Relaxed crystal structures

Ag2CoO2 (P-3m1), relaxed in r2SCAN:
{"group": "P-3m1", "cell": {"a": 2.849, "c": 8.65}, "sites": [["Co", "1a", 0, 0, 0], ["O", "2d", "1/3", "2/3", 0.1098], ["Ag", "2d", "1/3", "2/3", 0.3654]]}

Hf2Pb2B (P-3m1), relaxed in r2SCAN:
{"group": "P-3m1", "cell": {"a": 3.409, "c": 11.409}, "sites": [["B", "1a", 0, 0, 0], ["Hf", "2d", "1/3", "2/3", 0.1108], ["Pb", "2d", "1/3", "2/3", 0.6535]]}

Ti2Cd2O (P-3m1), relaxed in r2SCAN:
{"group": "P-3m1", "cell": {"a": 3.06, "c": 9.487}, "sites": [["O", "1a", 0, 0, 0], ["Ti", "2d", "1/3", "2/3", 0.1196], ["Cd", "2d", "1/3", "2/3", 0.6324]]}

Ti2Hg2O (P-3m1), relaxed in r2SCAN:
{"group": "P-3m1", "cell": {"a": 3.195, "c": 8.934}, "sites": [["O", "1a", 0, 0, 0], ["Ti", "2d", "1/3", "2/3", 0.1113], ["Hg", "2d", "1/3", "2/3", 0.6384]]}

Hf2Pb2S (P-3m1), relaxed in r2SCAN:
{"group": "P-3m1", "cell": {"a": 3.5, "c": 11.551}, "sites": [["S", "1a", 0, 0, 0], ["Hf", "2d", "1/3", "2/3", 0.1266], ["Pb", "2d", "1/3", "2/3", 0.6552]]}

Hf2Tl2S (P-3m1), relaxed in r2SCAN:
{"group": "P-3m1", "cell": {"a": 3.676, "c": 9.297}, "sites": [["S", "1a", 0, 0, 0], ["Hf", "2d", "1/3", "2/3", 0.1377], ["Tl", "2d", "1/3", "2/3", 0.6198]]}

Mg2Zr3 (P-3m1), relaxed in BEEF-vdW:
{"group": "P-3m1", "cell": {"a": 3.216, "c": 13.061}, "sites": [["Zr", "1a", 0, 0, 0], ["Zr", "2d", "1/3", "2/3", 0.1956], ["Mg", "2d", "1/3", "2/3", 0.6011]]}

Re3Pd2 (P-3m1), relaxed in BEEF-vdW:
{"group": "P-3m1", "cell": {"a": 2.771, "c": 11.439}, "sites": [["Re", "1a", 0, 0, 0], ["Re", "2d", "1/3", "2/3", 0.1941], ["Pd", "2d", "1/3", "2/3", 0.6055]]}

RePt2Au2 (P-3m1), relaxed in r2SCAN:
{"group": "P-3m1", "cell": {"a": 2.799, "c": 11.785}, "sites": [["Re", "1a", 0, 0, 0], ["Pt", "2d", "1/3", "2/3", 0.1842], ["Au", "2d", "1/3", "2/3", 0.6083]]}

Ti2Ag2O (P-3m1), relaxed in r2SCAN:
{"group": "P-3m1", "cell": {"a": 2.987, "c": 9.264}, "sites": [["O", "1a", 0, 0, 0], ["Ti", "2d", "1/3", "2/3", 0.1269], ["Ag", "2d", "1/3", "2/3", 0.6273]]}

Re2Pd2Ag (P-3m1), relaxed in BEEF-vdW:
{"group": "P-3m1", "cell": {"a": 2.821, "c": 11.442}, "sites": [["Ag", "1a", 0, 0, 0], ["Pd", "2d", "1/3", "2/3", 0.2125], ["Re", "2d", "1/3", "2/3", 0.5906]]}

Os2Pt2Ag (P-3m1), relaxed in BEEF-vdW:
{"group": "P-3m1", "cell": {"a": 2.799, "c": 11.554}, "sites": [["Ag", "1a", 0, 0, 0], ["Pt", "2d", "1/3", "2/3", 0.2143], ["Os", "2d", "1/3", "2/3", 0.5885]]}

Re2Pd2Ag (P-3m1), relaxed in r2SCAN:
{"group": "P-3m1", "cell": {"a": 2.79, "c": 11.244}, "sites": [["Ag", "1a", 0, 0, 0], ["Pd", "2d", "1/3", "2/3", 0.2105], ["Re", "2d", "1/3", "2/3", 0.5919]]}

Re3Pd (P63/mmc), no spin, relaxed in r2SCAN:
{"group": "P6_3/mmc", "cell": {"a": 5.525, "c": 4.407}, "sites": [["Pd", "2c", "1/3", "2/3", 0.25], ["Re", "6h", 0.8402, 0.6804, 0.25]]}

Re2Pd2Ag (P-3m1), relaxed in r2SCAN:
{"group": "P-3m1", "cell": {"a": 2.782, "c": 22.649}, "sites": [["Re", "2d", "1/3", "2/3", 0.0508], ["Re", "2d", "1/3", "2/3", 0.856], ["Pd", "2d", "1/3", "2/3", 0.2416], ["Ag", "2c", 0, 0, 0.3467], ["Pd", "2d", "1/3", "2/3", 0.5504]]}

Re2Pd2Ag (I4/mmm), relaxed in r2SCAN:
{"group": "I4/mmm", "cell": {"a": 2.774, "c": 19.782}, "sites": [["Ag", "2a", 0, 0, 0], ["Pd", "4e", 0, 0, 0.3936], ["Re", "4e", 0, 0, 0.2053]]}
